Relaxed point defects in Ta3Si (P42/n)

Each is one defect in a periodic cell, named by the atoms that it adds and removes. Nearby atoms may have rearranged, and its site needn't be the most stable one. Unless it was free, the lattice is the bulk crystal's, which may come from another functional.

Cr in place of one Ta atom (CrSi16Ta47), relaxed in PBEsol:
64
Lattice="0 0 10.3185 0 -10.125 -5.1592 10.125 0 5.1592" pbc="T T T"
Ta 2.716 -9.067 -2.707
Si 0.457 -7.908 -2.41
Ta 5.438 -9.489 -1.226
Si 2.837 -9.664 -0.155
Si 2.234 -5.516 -0.144
Ta 1.051 -7.77 0.138
Ta 4.013 -7.405 0.126
Ta 3.402 -3.54 1.132
Ta 1.669 -1.518 1.132
Ta 0.37 -4.427 1.223
Ta 9.494 -9.756 1.359
Ta 6.595 -8.451 1.448
Ta 5.695 -5.432 1.363
Ta 8.645 -6.706 1.45
Si 5.527 -2.837 2.426
Ta 2.713 -9.07 2.457
Ta 2.337 -6.1 2.485
Si 0.453 -7.888 2.748
Si 4.604 -7.289 2.739
Ta 7.791 -4.023 2.692
Ta 1.514 -3.383 3.716
Ta 3.547 -1.66 3.712
Ta 4.41 -4.683 3.812
Ta 0.631 -0.371 3.81
Ta 5.443 -9.485 3.946
Ta 9.776 -5.675 3.917
Ta 8.459 -8.597 4.031
Ta 6.729 -6.572 4.021
Si 2.841 -9.665 5.002
Si 2.157 -5.475 5.045
Ta 6.119 -2.717 5.028
Ta 9.087 -2.353 5.016
Ta 1.053 -7.779 5.294
Ta 3.993 -7.377 5.285
Si 7.909 -4.608 5.311
Si 7.296 -0.456 5.314
Cr 0.348 -4.395 6.329
Ta 3.398 -3.544 6.302
Ta 1.681 -1.519 6.292
Ta 4.698 -0.63 6.382
Ta 9.511 -9.758 6.52
Ta 5.704 -5.426 6.519
Ta 6.581 -8.461 6.605
Ta 8.609 -6.726 6.61
Ta 2.296 -6.083 7.609
Si 5.527 -2.833 7.582
Si 9.671 -2.223 7.579
Si 4.589 -7.273 7.894
Ta 7.791 -4.014 7.872
Ta 7.416 -1.048 7.868
Ta 1.527 -3.42 8.848
Ta 3.549 -1.669 8.877
Ta 4.428 -4.69 8.961
Ta 0.639 -0.388 8.95
Ta 9.769 -5.676 9.135
Ta 8.461 -8.607 9.182
Ta 6.728 -6.585 9.185
Ta 6.129 -2.713 10.194
Ta 9.122 -2.4 10.208
Si 7.9 -4.614 10.48
Si 7.321 -0.464 10.473
Ta 4.703 -0.632 11.541
Si 9.703 -2.295 12.726
Ta 7.444 -1.062 13.021

Cr in place of one Si atom (CrSi15Ta48), relaxed in PBEsol:
64
Lattice="0 0 10.3185 0 -10.125 -5.1592 10.125 0 5.1592" pbc="T T T"
Ta 2.611 -9.033 -2.68
Cr 0.501 -7.734 -2.586
Ta 5.438 -9.516 -1.229
Si 2.822 -9.675 -0.148
Si 2.247 -5.51 -0.126
Ta 1.024 -7.785 0.058
Ta 4.01 -7.417 0.113
Ta 3.402 -3.523 1.143
Ta 0.374 -4.427 1.233
Ta 1.672 -1.513 1.161
Ta 9.522 -9.738 1.386
Ta 6.547 -8.485 1.441
Ta 5.669 -5.429 1.356
Ta 8.571 -6.76 1.456
Si 5.515 -2.807 2.431
Ta 2.738 -9.077 2.454
Ta 2.354 -6.101 2.473
Si 0.47 -7.892 2.702
Si 4.607 -7.284 2.743
Ta 7.749 -4.009 2.707
Ta 1.514 -3.404 3.742
Ta 3.53 -1.669 3.723
Ta 4.432 -4.679 3.808
Ta 0.627 -0.397 3.817
Ta 5.435 -9.491 3.945
Ta 9.763 -5.663 3.921
Ta 8.507 -8.575 3.988
Ta 6.733 -6.567 4.025
Si 2.825 -9.667 5.011
Si 2.24 -5.52 5.015
Ta 6.117 -2.708 5.036
Ta 9.088 -2.343 5.041
Ta 1.043 -7.767 5.232
Ta 4.017 -7.416 5.293
Si 7.899 -4.594 5.321
Si 7.311 -0.451 5.317
Ta 3.4 -3.544 6.31
Ta 1.672 -1.537 6.308
Ta 0.361 -4.508 6.425
Ta 4.687 -0.644 6.379
Ta 9.516 -9.772 6.503
Ta 5.71 -5.438 6.523
Ta 6.611 -8.457 6.597
Ta 8.624 -6.716 6.59
Si 5.525 -2.831 7.587
Si 9.669 -2.24 7.594
Ta 2.389 -6.109 7.662
Si 4.627 -7.328 7.886
Ta 7.775 -4.01 7.883
Ta 7.416 -1.047 7.877
Ta 1.546 -3.398 8.89
Ta 3.557 -1.661 8.887
Ta 4.457 -4.684 8.979
Ta 0.638 -0.376 8.966
Ta 9.743 -5.696 9.094
Ta 8.466 -8.61 9.162
Ta 6.732 -6.591 9.172
Ta 6.119 -2.697 10.202
Ta 9.075 -2.372 10.204
Si 7.885 -4.619 10.486
Si 7.317 -0.442 10.463
Ta 4.692 -0.598 11.561
Si 9.681 -2.26 12.753
Ta 7.436 -1.047 13.017
